Relaxed crystal structures

Sc2Sn2O7 (P21/c), relaxed in r2SCAN:
{"group": "P2_1/c", "cell": {"a": 5.342, "b": 10.487, "c": 5.418, "beta": 93.9}, "sites": [["Sc", "4e", 0.4312, 0.1491, 0.5878], ["Sn", "4e", 0.1115, 0.6405, 0.3132], ["O", "2a", 0, 0, 0], ["O", "4e", 0.2075, 0.2227, 0.3015], ["O", "4e", 0.3054, 0.5321, 0.0967], ["O", "4e", 0.3171, 0.7185, 0.6044]]}

Sc2Ge2O7 (P21/c), relaxed in r2SCAN:
{"group": "P2_1/c", "cell": {"a": 4.922, "b": 10.344, "c": 5.351, "beta": 96.2}, "sites": [["Sc", "4e", 0.4013, 0.1515, 0.5966], ["Ge", "4e", 0.1348, 0.6225, 0.3356], ["O", "2a", 0, 0, 0], ["O", "4e", 0.1429, 0.2161, 0.2885], ["O", "4e", 0.305, 0.5445, 0.1056], ["O", "4e", 0.3799, 0.6962, 0.5521]]}

Y2Ge2O7 (P21/c), relaxed in r2SCAN:
{"group": "P2_1/c", "cell": {"a": 4.941, "b": 11.034, "c": 5.648, "beta": 95.64}, "sites": [["Y", "4e", 0.3917, 0.1493, 0.6003], ["Ge", "4e", 0.1384, 0.6187, 0.3464], ["O", "2a", 0, 0, 0], ["O", "4e", 0.1307, 0.2091, 0.2724], ["O", "4e", 0.3019, 0.5499, 0.1187], ["O", "4e", 0.3797, 0.6913, 0.5437]]}

Y2Ti2O7 (P21/c), relaxed in r2SCAN:
{"group": "P2_1/c", "cell": {"a": 5.184, "b": 11.024, "c": 5.584, "beta": 93.76}, "sites": [["Y", "4e", 0.3982, 0.1492, 0.6036], ["Ti", "4e", 0.1327, 0.6273, 0.3412], ["O", "2a", 0, 0, 0], ["O", "4e", 0.1436, 0.2126, 0.2883], ["O", "4e", 0.3031, 0.5482, 0.1153], ["O", "4e", 0.3647, 0.7004, 0.5586]]}
